Relaxed structures from a DFT study of Sb on Y's site in YAl3N4 (Cm)

They can include metastable forms and reference structures, such as a clean host or a free molecule. Learned potentials proposed many of the starting structures, and made any amorphous part.

A periodic cell (Al27N36SbY8, charge +2), relaxed in r2SCAN:
72
Lattice="0 -9.8123 0 9.1326 0 5.0285 -8.6343 -4.9061 5.0669" pbc="T T T"
N 0.141 -8.338 1.244
N 0.141 -1.476 1.248
N 0.158 -4.907 1.319
Al 1.901 -8.208 2.069
Al 1.862 -4.907 2.078
Al 1.901 -1.604 2.071
Al -1.373 -8.204 2.437
Al -1.342 -4.904 2.415
Al -1.376 -1.603 2.436
N -1.219 -9.81 3.418
N -1.193 -6.565 3.377
N 4.71 -4.907 3.418
N -1.191 -3.243 3.376
N 4.745 -8.189 3.455
N 4.747 -1.624 3.453
N 1.289 -8.181 3.894
N 1.288 -4.905 3.938
N 1.29 -1.63 3.897
N -4.64 -9.809 3.961
N -4.642 -6.522 3.989
N -4.642 -3.287 3.989
Al 0.399 -9.812 4.443
Al 0.413 -6.544 4.424
Al 0.414 -3.266 4.424
Al -5.519 -11.446 4.481
Al -5.521 -8.176 4.483
Al 6.323 -8.122 4.495
Al 6.32 -4.905 4.451
Al 6.326 -1.687 4.494
Al -5.49 -4.906 4.558
Y 3.205 -8.154 5.046
Y -2.679 -6.531 5.045
Y 3.21 -4.906 5.039
Y -2.678 -3.283 5.043
Y 3.209 -1.655 5.046
Y -2.71 -9.814 5.053
N -2.568 -11.465 6.387
N 3.339 -9.81 6.366
N -2.567 -8.164 6.387
N 3.321 -6.514 6.43
N -2.519 -4.906 6.441
N 3.321 -3.297 6.429
N -5.836 -11.467 6.519
N 0.101 -9.811 6.487
N -5.836 -8.158 6.521
N 6.018 -8.171 6.49
N 0.119 -6.542 6.503
N -5.77 -4.906 6.544
N 6.014 -4.904 6.492
N 0.116 -3.269 6.505
N 6.016 -1.636 6.487
Al -0.864 -11.44 7.128
Al 5.037 -9.809 7.121
Al -0.863 -8.182 7.128
Al 5.044 -6.52 7.141
Al -0.801 -4.906 7.098
Al 5.043 -3.289 7.141
Al 1.836 -13.037 7.499
Al -4.038 -11.456 7.507
Al 1.863 -9.812 7.482
Al -4.038 -8.169 7.508
Al 1.837 -6.586 7.501
Al -4.017 -4.906 7.526
N 1.988 -11.435 8.488
N 1.987 -8.189 8.488
N 1.88 -4.905 8.649
N -1.409 -11.439 9.009
N -1.407 -8.182 9.009
N -1.27 -4.902 9.084
Y 0.51 -11.448 10.085
Y 0.51 -8.17 10.087
Sb 0.474 -4.913 10.08

A periodic cell (Al27N36SbY8), relaxed in r2SCAN:
72
Lattice="0 -9.8123 0 9.1326 0 5.0285 -8.6343 -4.9061 5.0669" pbc="T T T"
Y 0.006 -3.211 0.01
N 0.114 -8.545 1.132
N 0.148 -4.968 1.279
N 0.203 -1.63 1.504
Al 1.833 -8.3 2.018
Al 1.838 -4.926 2.057
Al 1.913 -1.642 2.138
Al -1.33 -8.289 2.383
Al -1.324 -4.94 2.403
Al -1.338 -1.65 2.487
N -1.175 -6.623 3.328
N 4.681 -8.15 3.449
N 4.699 -4.899 3.423
N -1.199 -3.319 3.43
N 4.738 -1.616 3.429
N -1.228 -9.844 3.475
N 1.26 -8.212 3.871
N 1.289 -4.923 3.93
N -4.606 -13.049 3.979
N -4.634 -9.792 3.969
N -4.618 -6.513 3.987
N 1.333 -1.647 4.022
Al 0.406 -6.56 4.405
Al -5.521 -11.428 4.474
Al 0.399 -9.836 4.478
Al -5.515 -8.156 4.491
Al 6.291 -8.105 4.476
Al -5.484 -4.87 4.531
Al 6.324 -4.888 4.455
Al 0.419 -3.279 4.46
Al 6.346 -1.615 4.452
Y 3.159 -8.132 5.043
Y -2.649 -6.52 5.008
Y 3.208 -4.876 5.046
Y -2.683 -13.051 5.055
Y -8.618 -11.57 5.058
Y 3.265 -11.416 5.063
Y -2.724 -9.795 5.077
N -2.577 -11.431 6.423
N 3.356 -9.763 6.384
N -2.565 -8.131 6.387
N 3.321 -6.498 6.42
N -2.558 -4.891 6.386
N 3.366 -3.249 6.404
N -5.873 -11.495 6.496
N 0.1 -9.78 6.516
N -5.806 -8.189 6.531
N 6.015 -8.161 6.496
N 0.1 -6.511 6.488
N -5.75 -4.935 6.544
N 6.018 -4.897 6.497
N 0.106 -3.247 6.514
N 6.04 -1.617 6.494
Al 5.058 -9.784 7.128
Al -0.864 -8.144 7.145
Al 5.044 -6.523 7.134
Al -0.861 -4.866 7.119
Al 5.074 -3.262 7.136
Al -0.866 -11.415 7.154
Al 1.875 -13.009 7.493
Al -4.083 -11.445 7.508
Al 1.875 -9.772 7.502
Al -4.036 -8.16 7.511
Al -4.021 -4.888 7.519
Al 1.839 -6.499 7.557
N 1.994 -11.397 8.477
N 2.014 -8.157 8.494
N 2.03 -4.771 8.548
N -1.463 -14.598 9.005
N -1.414 -11.412 9.024
N -1.441 -8.167 9.009
Sb 0.444 -5.239 9.915

A periodic cell (Al27N36SbY8, charge +1, atomic moments summing to 0.7 μB), relaxed in r2SCAN:
72
Lattice="0 -9.8123 0 9.1326 0 5.0285 -8.6343 -4.9061 5.0669" pbc="T T T"
N 0.124 -8.466 1.172
N 0.152 -4.933 1.293
N 0.171 -1.567 1.419
Al 1.857 -8.265 2.037
Al 1.848 -4.918 2.065
Al 1.911 -1.628 2.113
Al -1.349 -8.257 2.402
Al -1.333 -4.924 2.405
Al -1.369 -1.631 2.474
N -1.182 -6.6 3.34
N 4.716 -8.175 3.45
N 4.706 -4.906 3.42
N -1.201 -3.288 3.408
N 4.733 -1.623 3.44
N -1.232 -9.83 3.454
N 1.269 -8.202 3.878
N 1.285 -4.918 3.931
N -4.642 -9.802 3.968
N -4.63 -6.52 3.985
N -4.626 -3.264 3.984
N 1.311 -1.645 3.966
Al 0.406 -6.556 4.41
Al 0.412 -3.277 4.445
Al -5.524 -11.439 4.477
Al 0.395 -9.828 4.461
Al -5.521 -8.166 4.487
Al 6.309 -8.117 4.486
Al -5.488 -4.891 4.541
Al 6.325 -4.898 4.453
Al 6.327 -1.652 4.471
Y 3.179 -8.148 5.037
Y -2.659 -6.53 5.018
Y 3.207 -4.889 5.04
Y -8.62 -11.519 5.062
Y 3.232 -11.444 5.062
Y -2.723 -9.805 5.072
Y -8.629 -8.138 5.067
Y -2.684 -3.262 5.053
N -2.571 -11.45 6.408
N 3.344 -9.784 6.378
N -2.568 -8.144 6.388
N 3.323 -6.51 6.415
N -2.543 -4.905 6.41
N 3.338 -3.276 6.419
N -5.862 -11.488 6.509
N 0.101 -9.796 6.501
N -5.82 -8.175 6.528
N 6.013 -8.17 6.492
N 0.111 -6.529 6.495
N -5.76 -4.929 6.541
N 6.013 -4.902 6.494
N 0.107 -3.261 6.508
N 6.022 -1.629 6.492
Al -0.863 -11.428 7.143
Al 5.043 -9.797 7.128
Al -0.865 -8.164 7.134
Al 5.044 -6.526 7.134
Al -0.835 -4.891 7.105
Al 5.053 -3.279 7.139
Al 1.849 -13.025 7.498
Al -4.061 -11.456 7.507
Al 1.866 -9.791 7.496
Al -4.039 -8.168 7.509
Al 1.843 -6.539 7.521
Al -4.024 -4.901 7.519
N 1.988 -11.416 8.483
N 1.997 -8.167 8.49
N 1.967 -4.832 8.581
N -1.387 -14.654 9.036
N -1.41 -11.427 9.017
N -1.426 -8.171 9.008
Sb 0.457 -5.114 9.999

A periodic cell (Al54N72SbY17, charge +2), relaxed in r2SCAN:
144
Lattice="-6.4205 -3.2708 -10.0826 -5.9223 -11.4476 0.0128 -11.8446 6.5415 0.0256" pbc="T T T"
Y -12.327 -11.442 -10.058
Y -12.33 -8.171 -10.065
Y -18.243 -6.539 -10.052
Y -18.251 -9.809 -10.047
Y -18.243 -3.274 -10.049
Y -18.244 -0.003 -10.049
N -12.187 -13.237 -8.81
N -18.11 1.788 -8.799
N -12.179 -9.82 -8.721
N -18.101 -8.171 -8.701
N -12.183 -6.538 -8.716
N -18.117 -4.905 -8.694
N -12.191 -3.273 -8.725
N -18.1 -1.624 -8.705
N -12.191 -0.008 -8.722
N -15.439 -9.812 -8.599
N -21.326 -8.175 -8.561
N -9.515 -8.179 -8.611
N -15.438 -6.539 -8.6
N -21.386 -4.92 -8.582
N -9.506 -4.903 -8.623
N -15.44 -3.271 -8.601
N -9.508 -1.638 -8.626
N -15.463 0.016 -8.603
Al -10.477 -9.807 -7.974
Al -16.394 -8.171 -7.965
Al -22.269 -6.569 -7.958
Al -10.485 -6.552 -7.975
Al -16.401 -4.906 -7.967
Al -10.498 -3.272 -7.981
Al -16.392 -1.641 -7.963
Al -10.489 0.011 -7.98
Al -16.347 1.664 -7.974
Al -13.673 -9.807 -7.624
Al -19.555 -8.175 -7.567
Al -13.672 -6.54 -7.611
Al -19.592 -4.904 -7.584
Al -7.779 -4.876 -7.635
Al -13.673 -3.275 -7.611
Al -7.782 -1.668 -7.636
Al -19.595 -1.634 -7.61
Al -13.667 -0.004 -7.604
N -13.518 -11.482 -6.69
N -7.591 -6.507 -6.699
N -7.628 -3.271 -6.652
N -13.548 -8.183 -6.619
N -19.479 -6.536 -6.584
N -13.548 -4.909 -6.617
N -19.478 -3.258 -6.6
N -13.555 -1.638 -6.623
N -13.544 1.63 -6.617
N -5.127 -1.639 -6.176
N -16.972 1.645 -6.154
N -11.04 -9.816 -6.109
N -16.965 -8.174 -6.09
N -11.031 -6.545 -6.105
N -16.97 -4.903 -6.092
N -11.046 -3.273 -6.117
N -16.954 -1.634 -6.095
N -11.038 -0.004 -6.111
Al -11.927 -11.45 -5.626
Al -11.929 -8.177 -5.593
Al -17.851 -6.539 -5.585
Al -11.931 -4.911 -5.595
Al -17.849 -3.264 -5.596
Al -6.012 -3.269 -5.625
Al -11.935 -1.637 -5.599
Al -17.839 0.005 -5.608
Al -11.927 1.631 -5.588
Y -9.095 0.01 -5.055
Y -9.122 -9.825 -5.002
Y -15.038 -8.149 -4.995
Y -9.085 -6.542 -5.047
Y -15.044 -4.906 -5.002
Y -9.127 -3.269 -5.022
Y -15.03 -1.66 -4.988
Y -3.217 -1.625 -5.018
Y -15.05 1.63 -5.015
N -8.972 -8.173 -3.682
N -8.979 -4.914 -3.689
N -8.982 -1.618 -3.696
N -14.905 -0.005 -3.666
N -8.981 1.64 -3.692
N -14.892 3.272 -3.669
N -8.936 -11.452 -3.615
N -14.934 -6.512 -3.606
N -6.307 -6.534 -3.587
N -14.936 -3.303 -3.603
N -6.298 -3.263 -3.583
N -12.251 -1.648 -3.556
N -6.294 0 -3.582
N -12.231 1.631 -3.552
N -12.237 -8.171 -3.543
N -18.136 -6.541 -3.514
N -12.244 -4.909 -3.549
N -18.14 -3.269 -3.519
Al -7.279 -1.631 -2.951
Al -7.271 -8.16 -2.94
Al -13.202 -6.529 -2.905
Al -19.062 -4.908 -2.947
Al -7.274 -4.901 -2.946
Al -13.203 -3.285 -2.906
Al -13.196 -0.006 -2.925
Al -7.277 1.641 -2.946
Al -13.192 3.255 -2.925
Al -10.457 -8.17 -2.571
Al -10.464 -4.911 -2.576
Al -4.529 -3.266 -2.583
Al -10.466 -1.636 -2.581
Al -16.388 0.017 -2.564
Al -4.542 0.001 -2.578
Al -10.462 1.616 -2.578
Al -16.417 -6.594 -2.538
Al -16.421 -3.218 -2.54
N -10.294 -9.823 -1.573
N -10.337 -6.544 -1.581
N -4.412 -4.897 -1.596
N -10.339 -3.271 -1.596
N -16.277 -1.612 -1.553
N -4.372 -1.621 -1.581
N -10.34 -0.007 -1.588
N -10.35 3.248 -1.569
N -16.371 -4.904 -1.4
N -7.818 -8.163 -1.064
N -7.831 -4.901 -1.078
N -7.832 -1.634 -1.085
N -13.756 -0.007 -1.053
N -7.838 1.638 -1.077
N -13.784 -6.525 -1.033
N -13.782 -3.285 -1.031
N -1.766 0.001 -1.009
N -13.74 3.259 -1.048
Al -8.726 -6.523 -0.556
Al -8.725 -3.267 -0.567
Al -8.724 -0.003 -0.564
Al -8.724 3.264 -0.552
Al -8.725 -9.753 -0.521
Al -14.615 -4.904 -0.455
Al -2.801 -1.692 -0.529
Al -14.647 -1.63 -0.535
Al -14.646 1.622 -0.539
Y -5.913 -1.637 0.01
Sb -0.014 -0.001 -0.007
Y -5.91 1.631 0.007

A periodic cell (Al54N72SbY17), relaxed in r2SCAN:
144
Lattice="-6.4205 -3.2708 -10.0826 -5.9223 -11.4476 0.0128 -11.8446 6.5415 0.0256" pbc="T T T"
Y -18.223 -6.552 -10.055
Y -12.346 -1.673 -10.067
Y -18.252 -9.834 -10.047
Y -18.247 0.063 -10.043
N -12.224 -13.467 -8.937
N -12.191 -9.931 -8.78
N -18.085 -8.195 -8.707
N -12.194 -6.605 -8.738
N -18.12 -4.915 -8.709
N -12.199 -3.328 -8.734
N -18.115 -1.63 -8.715
N -12.176 -0.037 -8.727
N -15.445 -9.835 -8.617
N -21.285 -8.226 -8.562
N -9.53 -8.219 -8.623
N -15.445 -6.55 -8.613
N -21.408 -4.983 -8.608
N -9.508 -4.934 -8.622
N -15.446 -3.282 -8.607
N -9.536 -1.67 -8.637
N -15.417 -0.022 -8.589
N -18.054 1.643 -8.547
Al -10.496 -9.871 -8.017
Al -16.386 -8.192 -7.967
Al -22.345 -6.689 -8.034
Al -10.489 -6.583 -7.999
Al -16.411 -4.914 -7.971
Al -10.496 -3.309 -7.996
Al -16.413 -1.643 -7.976
Al -10.474 -0.028 -7.989
Al -16.342 1.613 -7.914
Al -13.674 -9.875 -7.669
Al -7.753 -1.779 -7.708
Al -19.55 -8.201 -7.584
Al -13.681 -6.582 -7.631
Al -19.606 -4.945 -7.607
Al -7.753 -4.937 -7.59
Al -13.678 -3.307 -7.619
Al -19.595 -1.66 -7.61
Al -13.654 -0.03 -7.613
N -13.518 -11.559 -6.755
N -13.566 -8.243 -6.655
N -19.459 -6.565 -6.599
N -7.63 -6.578 -6.625
N -13.564 -4.952 -6.631
N -19.482 -3.302 -6.627
N -7.649 -3.317 -6.61
N -13.534 -1.668 -6.634
N -13.513 1.602 -6.627
N -11.065 -9.85 -6.151
N -5.15 -1.691 -6.223
N -16.952 -8.183 -6.093
N -11.061 -6.57 -6.131
N -16.969 -4.912 -6.101
N -11.06 -3.299 -6.129
N -16.971 -1.65 -6.102
N -11.018 -0.021 -6.113
N -16.922 1.611 -6.033
Al -11.936 -11.497 -5.68
Al -11.95 -8.207 -5.631
Al -17.852 -6.545 -5.573
Al -11.949 -4.931 -5.611
Al -17.863 -3.278 -5.601
Al -6.017 -3.311 -5.611
Al -11.926 -1.65 -5.603
Al -17.85 -0.012 -5.575
Al -11.905 1.62 -5.592
Y -9.156 -13.068 -5.062
Y -9.143 -9.79 -5.051
Y -9.06 0.009 -5.084
Y -15.033 -8.135 -4.991
Y -9.136 -6.527 -5.031
Y -15.052 -4.885 -4.999
Y -9.147 -3.26 -5.02
Y -15.037 -1.615 -5.027
Y -14.984 1.654 -4.986
N -8.992 -11.428 -3.705
N -8.996 -8.164 -3.687
N -8.982 -4.895 -3.68
N -14.905 -3.239 -3.661
N -8.983 -1.6 -3.703
N -14.898 0.006 -3.658
N -8.984 1.638 -3.709
N -14.892 3.32 -3.669
N -12.261 -8.165 -3.584
N -14.943 -6.497 -3.616
N -6.319 -6.535 -3.569
N -12.243 -4.9 -3.566
N -6.308 -3.258 -3.575
N -12.23 -1.63 -3.566
N -6.316 -0.003 -3.622
N -12.238 1.646 -3.559
N -18.155 -6.508 -3.535
N -18.157 -3.25 -3.548
Al -7.279 -1.627 -2.963
Al -7.279 1.638 -2.961
Al -7.289 -8.157 -2.948
Al -13.218 -6.52 -2.916
Al -19.133 -4.872 -2.95
Al -7.274 -4.896 -2.948
Al -13.193 -3.256 -2.926
Al -13.192 0.004 -2.923
Al -13.191 3.3 -2.916
Al -10.492 -8.156 -2.592
Al -10.471 -4.896 -2.579
Al -16.39 -3.2 -2.565
Al -4.533 -3.248 -2.592
Al -10.462 -1.615 -2.588
Al -16.393 0.025 -2.566
Al -4.554 0.022 -2.609
Al -10.459 1.639 -2.58
Al -16.428 -6.514 -2.488
N -10.375 -9.784 -1.607
N -10.352 -6.527 -1.594
N -4.419 -4.88 -1.613
N -10.332 -3.255 -1.608
N -16.273 -1.589 -1.571
N -4.406 -1.6 -1.609
N -10.339 0.006 -1.595
N -10.325 3.255 -1.577
N -16.234 -4.767 -1.503
N -7.841 -8.151 -1.076
N -7.838 -4.897 -1.08
N -13.731 -3.252 -1.053
N -7.835 -1.629 -1.092
N -13.76 0 -1.056
N -1.954 0.111 -1.102
N -7.836 1.632 -1.093
N -13.772 3.268 -1.056
N -13.765 -6.528 -1.044
Al -8.768 -9.754 -0.563
Al -8.728 -6.529 -0.571
Al -8.721 -3.266 -0.576
Al -14.647 -1.633 -0.551
Al -2.795 -1.627 -0.582
Al -8.728 -0.001 -0.571
Al -14.646 1.637 -0.555
Al -8.72 3.265 -0.557
Al -14.615 -4.879 -0.495
Sb -11.893 6.203 -0.162
Y -5.916 -8.339 -0.008
Y -5.908 -4.983 -0.001
Y -5.911 -1.688 -0.001
Y -11.828 0.005 0.026

A periodic cell (Al54N72SbY17, charge +1, atomic moments summing to 0.7 μB), relaxed in r2SCAN:
144
Lattice="-6.4205 -3.2708 -10.0826 -5.9223 -11.4476 0.0128 -11.8446 6.5415 0.0256" pbc="T T T"
Y -18.249 -9.82 -10.051
Y -18.247 -3.26 -10.055
Y -18.248 0.048 -10.055
N -12.208 -13.378 -8.895
N -12.185 -9.881 -8.76
N -18.093 -8.179 -8.711
N -12.191 -6.574 -8.736
N -18.12 -4.904 -8.708
N -12.198 -3.3 -8.737
N -18.109 -1.609 -8.719
N -12.182 -0.023 -8.73
N -15.443 -9.822 -8.615
N -21.302 -8.203 -8.567
N -9.524 -8.199 -8.622
N -15.443 -6.542 -8.613
N -21.401 -4.956 -8.603
N -9.509 -4.918 -8.627
N -15.447 -3.273 -8.61
N -9.523 -1.655 -8.638
N -15.436 -0.001 -8.599
N -18.076 1.711 -8.63
Al -10.488 -9.841 -8.004
Al -16.39 -8.18 -7.973
Al -22.314 -6.634 -8.008
Al -10.49 -6.568 -7.993
Al -16.407 -4.908 -7.975
Al -10.5 -3.289 -7.994
Al -16.403 -1.636 -7.976
Al -10.48 -0.01 -7.991
Al -16.333 1.639 -7.939
Al -13.674 -9.842 -7.656
Al -7.764 -1.729 -7.683
Al -19.551 -8.186 -7.582
Al -13.678 -6.561 -7.629
Al -19.601 -4.924 -7.603
Al -7.778 -4.907 -7.605
Al -13.677 -3.289 -7.622
Al -19.596 -1.641 -7.615
Al -13.659 -0.016 -7.614
N -13.516 -11.524 -6.736
N -7.614 -6.542 -6.658
N -13.557 -8.215 -6.647
N -19.468 -6.549 -6.597
N -13.557 -4.93 -6.633
N -19.48 -3.277 -6.624
N -7.644 -3.293 -6.628
N -13.546 -1.652 -6.633
N -13.528 1.618 -6.628
N -5.142 -1.667 -6.211
N -11.053 -9.833 -6.139
N -16.96 -8.176 -6.097
N -11.049 -6.557 -6.125
N -16.969 -4.905 -6.102
N -11.057 -3.284 -6.13
N -16.964 -1.64 -6.104
N -11.027 -0.012 -6.117
N -16.943 1.626 -6.091
Al -11.932 -11.474 -5.665
Al -11.941 -8.193 -5.62
Al -17.851 -6.539 -5.584
Al -11.942 -4.92 -5.61
Al -17.857 -3.27 -5.605
Al -6.017 -3.29 -5.622
Al -11.932 -1.642 -5.606
Al -17.846 -0.004 -5.59
Al -11.915 1.627 -5.596
Y -9.073 0.013 -5.08
Y -9.152 -13.07 -5.045
Y -9.132 -9.805 -5.035
Y -15.034 -8.142 -5.003
Y -9.117 -6.534 -5.04
Y -15.046 -4.892 -5.009
Y -9.144 -3.262 -5.022
Y -15.035 -1.634 -5.012
Y -15.012 1.645 -5.001
N -8.968 -11.44 -3.671
N -8.983 -8.17 -3.689
N -8.981 -4.903 -3.688
N -8.984 -1.603 -3.705
N -14.9 0.002 -3.665
N -8.984 1.64 -3.709
N -14.893 3.302 -3.674
N -12.248 -8.168 -3.571
N -14.933 -6.503 -3.623
N -6.312 -6.534 -3.58
N -12.242 -4.902 -3.564
N -14.92 -3.269 -3.639
N -6.304 -3.258 -3.584
N -12.24 -1.636 -3.567
N -6.308 0 -3.612
N -12.236 1.643 -3.561
N -18.143 -6.52 -3.527
N -18.15 -3.259 -3.54
Al -19.102 -4.888 -2.955
Al -7.274 -4.896 -2.952
Al -7.28 -1.627 -2.963
Al -7.28 1.641 -2.962
Al -7.28 -8.157 -2.949
Al -13.207 -6.524 -2.919
Al -13.197 -3.268 -2.922
Al -13.193 0.001 -2.928
Al -13.192 3.282 -2.927
Al -10.473 -8.163 -2.586
Al -10.468 -4.901 -2.581
Al -4.534 -3.254 -2.594
Al -16.407 -3.208 -2.559
Al -10.465 -1.621 -2.59
Al -16.39 0.022 -2.568
Al -4.553 0.014 -2.603
Al -10.461 1.632 -2.586
Al -16.414 -6.548 -2.523
N -10.333 -9.804 -1.597
N -10.345 -6.535 -1.594
N -4.414 -4.885 -1.611
N -10.336 -3.26 -1.608
N -16.275 -1.599 -1.567
N -4.397 -1.608 -1.602
N -10.342 0.004 -1.596
N -10.336 3.258 -1.579
N -16.288 -4.827 -1.47
N -7.829 -8.155 -1.075
N -7.836 -4.897 -1.085
N -7.837 -1.628 -1.095
N -13.757 0 -1.058
N -1.878 0.063 -1.065
N -7.837 1.637 -1.092
N -13.758 3.27 -1.058
N -13.771 -6.526 -1.047
N -13.755 -3.267 -1.048
Al -8.727 -6.526 -0.57
Al -8.723 -3.265 -0.578
Al -2.808 -1.656 -0.564
Al -8.727 0.001 -0.574
Al -14.646 1.634 -0.552
Al -8.721 3.267 -0.56
Al -8.744 -9.756 -0.547
Al -14.612 -4.89 -0.483
Al -14.646 -1.629 -0.55
Sb -11.878 6.334 -0.077
Y -5.91 -8.269 0.006
Y -5.909 -4.944 0
Y -11.812 -3.269 0.024
Y -5.918 -1.664 -0.002
Y -5.917 1.615 0.004

A periodic cell (Al27N36SbY8), relaxed in r2SCAN:
72
Lattice="0 -9.8123 0 9.1326 0 5.0285 -8.6343 -4.9061 5.0669" pbc="T T T"
Y 0.005 -3.199 0.012
N 0.21 -8.374 1.284
N 0.145 -4.916 1.272
N 0.281 -1.531 1.388
Al 1.843 -4.907 2.045
Al 1.945 -8.247 2.079
Al 1.995 -1.595 2.12
Al -1.323 -8.227 2.416
Al -1.329 -4.912 2.401
Al -1.304 -1.611 2.438
N -1.17 -6.572 3.348
N -1.219 -9.821 3.445
N 4.6 -8.078 3.447
N 4.714 -4.901 3.405
N -1.166 -3.264 3.37
N 4.628 -1.704 3.436
N 1.272 -8.188 3.92
N 1.291 -4.91 3.922
N -4.633 -9.808 3.966
N -4.655 -6.538 3.968
N -4.652 -3.262 3.968
N 1.304 -1.635 3.972
Al 6.237 -8.128 4.427
Al 0.408 -6.543 4.431
Al 6.326 -4.897 4.435
Al 0.418 -3.273 4.446
Al 6.268 -1.641 4.424
Al -5.534 -11.438 4.471
Al 0.402 -9.82 4.467
Al -5.532 -8.179 4.479
Al -5.482 -4.901 4.598
Y -2.695 -6.573 4.967
Y 3.22 -4.902 5.014
Y -2.697 -3.228 4.974
Sb 9.058 -0.097 5.023
Y -8.627 -11.525 5.069
Y 3.204 -11.46 5.088
Y -2.71 -9.808 5.069
Y 3.158 -8.154 5.074
N -2.584 -4.903 6.215
N -2.575 -11.458 6.402
N 3.353 -9.801 6.404
N -2.564 -8.156 6.393
N 3.316 -6.497 6.419
N 3.324 -3.312 6.426
N -5.849 -11.449 6.487
N 0.095 -9.806 6.505
N -5.816 -8.19 6.501
N 6.023 -8.166 6.492
N 0.098 -6.519 6.513
N 6.015 -4.901 6.49
N 0.099 -3.281 6.522
N 6.036 -1.636 6.491
N -5.685 -4.906 6.582
Al -0.871 -11.45 7.143
Al 5.065 -9.804 7.122
Al -0.866 -8.16 7.141
Al 5.038 -6.525 7.128
Al -0.937 -4.893 7.08
Al 5.045 -3.281 7.131
Al -4.085 -11.426 7.484
Al 1.855 -9.804 7.503
Al -4.06 -8.186 7.488
Al 1.846 -6.525 7.534
Al 1.849 -3.272 7.534
Al -3.809 -4.887 7.627
N 1.975 -11.437 8.48
N 1.976 -8.173 8.489
N -1.9 -14.68 8.747
N 1.975 -4.89 8.655
N -1.42 -11.44 9.014
N -1.424 -8.163 9.01

A periodic cell (Al27N36SbY8, charge +2), relaxed in HSE06:
72
Lattice="0 -9.8123 0 9.1326 0 5.0285 -8.6343 -4.9061 5.0669" pbc="T T T"
N 0.136 -8.33 1.235
N 0.137 -1.482 1.236
N 0.154 -4.906 1.32
Al 1.9 -8.204 2.07
Al 1.861 -4.905 2.079
Al 1.902 -1.605 2.071
Al -1.375 -8.207 2.44
Al -1.343 -4.908 2.419
Al -1.375 -1.607 2.438
N -1.219 -9.814 3.422
N -1.197 -6.568 3.384
N 4.708 -4.907 3.423
N -1.195 -3.246 3.382
N 4.743 -8.191 3.457
N 4.745 -1.624 3.456
N 1.294 -8.181 3.897
N 1.292 -4.904 3.94
N 1.296 -1.628 3.899
N -4.634 -9.808 3.964
N -4.64 -6.52 3.991
N -4.638 -3.286 3.991
Al 0.4 -9.811 4.444
Al 0.414 -6.544 4.42
Al 0.416 -3.264 4.42
Al -5.518 -11.444 4.481
Al -5.52 -8.175 4.482
Al 6.321 -8.118 4.496
Al 6.319 -4.904 4.453
Al 6.324 -1.69 4.496
Al -5.493 -4.903 4.559
Y 3.208 -8.157 5.044
Y -2.679 -6.532 5.044
Y 3.212 -4.906 5.041
Y -2.676 -3.282 5.043
Y 3.211 -1.652 5.044
Y -8.619 -11.447 5.058
Y -2.706 -9.814 5.053
Y -8.619 -8.174 5.059
N -2.569 -11.464 6.382
N 3.339 -9.811 6.361
N -2.568 -8.164 6.382
N 3.319 -6.518 6.425
N -2.522 -4.906 6.432
N 3.32 -3.293 6.424
N -5.838 -11.465 6.519
N 0.101 -9.811 6.489
N -5.838 -8.156 6.52
N 6.017 -8.171 6.489
N 0.117 -6.543 6.504
N -5.776 -4.904 6.544
N 6.011 -4.904 6.495
N 0.117 -3.267 6.506
N 6.017 -1.636 6.487
Al -0.864 -11.439 7.129
Al 5.038 -9.81 7.122
Al -0.864 -8.183 7.129
Al 5.043 -6.52 7.142
Al -0.802 -4.905 7.089
Al 5.044 -3.288 7.142
Al 1.837 -13.035 7.498
Al -4.034 -11.457 7.509
Al 1.868 -9.814 7.482
Al -4.034 -8.171 7.509
Al 1.837 -6.592 7.499
Al -4.017 -4.908 7.524
N 1.987 -11.436 8.491
N 1.985 -8.192 8.491
N 1.873 -4.906 8.654
N -1.405 -11.437 9.012
N -1.404 -8.183 9.012
N -1.268 -4.903 9.081
Sb 0.471 -4.907 10.077

A periodic cell (Al27N36SbY8, charge +1, net moment 1 μB), relaxed in HSE06:
72
Lattice="0 -9.8123 0 9.1326 0 5.0285 -8.6343 -4.9061 5.0669" pbc="T T T"
N 0.117 -8.46 1.159
N 0.147 -4.93 1.289
N 0.171 -1.56 1.408
Al 1.856 -8.262 2.035
Al 1.844 -4.918 2.064
Al 1.912 -1.629 2.114
Al -1.351 -8.26 2.404
Al -1.334 -4.926 2.407
Al -1.366 -1.633 2.474
N -1.184 -6.602 3.345
N 4.7 -4.909 3.423
N -1.2 -3.288 3.412
N 4.733 -1.623 3.445
N -1.233 -9.833 3.457
N 4.713 -8.178 3.453
N 1.275 -8.204 3.878
N 1.29 -4.917 3.932
N -4.637 -9.802 3.967
N -4.627 -6.517 3.988
N -4.621 -3.262 3.985
N 1.314 -1.643 3.966
Al 0.409 -6.557 4.405
Al 0.414 -3.277 4.446
Al -5.525 -11.438 4.475
Al 0.394 -9.827 4.463
Al -5.519 -8.165 4.487
Al 6.308 -8.115 4.488
Al -5.488 -4.888 4.544
Al 6.32 -4.898 4.452
Al 6.327 -1.654 4.47
Y 3.182 -8.15 5.037
Y -2.659 -6.53 5.018
Y 3.208 -4.892 5.041
Y -8.618 -11.514 5.063
Y 3.237 -11.444 5.06
Y -2.72 -9.805 5.069
Y -8.627 -8.138 5.063
Y -2.682 -3.264 5.053
N -2.575 -11.45 6.402
N 3.343 -9.786 6.372
N -2.569 -8.145 6.382
N 3.318 -6.513 6.414
N -2.545 -4.906 6.404
N 3.339 -3.276 6.415
N -5.865 -11.486 6.505
N 0.098 -9.796 6.504
N -5.822 -8.176 6.529
N 6.012 -8.17 6.493
N 0.108 -6.528 6.493
N -5.765 -4.926 6.544
N 6.011 -4.903 6.495
N 0.108 -3.259 6.511
N 6.024 -1.629 6.491
Al -0.866 -11.428 7.143
Al 5.043 -9.797 7.125
Al -0.865 -8.162 7.136
Al 5.042 -6.525 7.135
Al -0.835 -4.89 7.101
Al 5.056 -3.279 7.14
Al 1.852 -13.026 7.498
Al -4.06 -11.458 7.509
Al 1.869 -9.792 7.496
Al -4.035 -8.169 7.511
Al 1.839 -6.546 7.525
Al -4.024 -4.904 7.518
N 1.983 -11.417 8.485
N 1.997 -8.173 8.496
N 1.959 -4.831 8.593
N -1.375 -14.651 9.042
N -1.408 -11.425 9.02
N -1.424 -8.174 9.01
Sb 0.455 -5.108 9.994
